Relaxed surfaces of LaOsO4 (Cmc21)

Miller indices refer to the conventional cell with roughly a = 3.8 Å, b = 14.5 Å, c = 5.6 Å. A slab's termination, or an adsorbate's site, needn't be the most stable one. Unless it was free, the lattice is the bulk crystal's, which may come from another functional.

A (010) slab (8 La, 32 O and 8 Os atoms), relaxed in r2SCAN with the first 20 atoms held:
48
Lattice="5.6334 0 0 0 7.7145 0 0 0 28.6292" pbc="T T F"
O 4.331 1.925 11.941
Os 4.384 3.853 11.947
O 4.331 5.783 11.941
Os 4.384 7.711 11.947
La 1.847 1.925 13.034
O 0.332 3.854 13
La 1.847 5.783 13.034
O 0.332 7.711 13
O 3.309 3.855 13.59
O 3.309 7.712 13.59
O 0.492 1.928 15.04
O 0.492 5.785 15.04
La 4.664 0 15.595
O 3.148 1.929 15.629
La 4.664 3.857 15.595
O 3.148 5.786 15.629
O 1.514 0 16.689
Os 1.568 1.929 16.683
O 1.514 3.857 16.689
Os 1.568 5.787 16.683
O 0.394 3.854 7.856
O 0.394 7.711 7.856
O 3.223 3.854 8.393
O 3.222 7.711 8.393
La 4.676 1.925 8.658
La 4.676 5.783 8.658
O 1.54 1.925 9.389
Os 1.593 3.854 9.353
O 1.54 5.783 9.389
Os 1.593 7.711 9.353
O 5.384 3.854 10.273
O 5.384 7.712 10.273
O 2.556 3.854 11.117
O 2.556 7.711 11.117
O 5.372 1.929 17.512
O 5.372 5.786 17.512
O 2.567 1.928 18.356
O 2.567 5.786 18.356
O 4.357 0 19.24
O 4.357 3.857 19.24
Os 4.409 1.929 19.276
Os 4.409 5.786 19.276
La 1.86 0 19.971
La 1.86 3.857 19.971
O 0.406 1.929 20.236
O 0.406 5.786 20.236
O 3.21 1.929 20.773
O 3.211 5.786 20.773
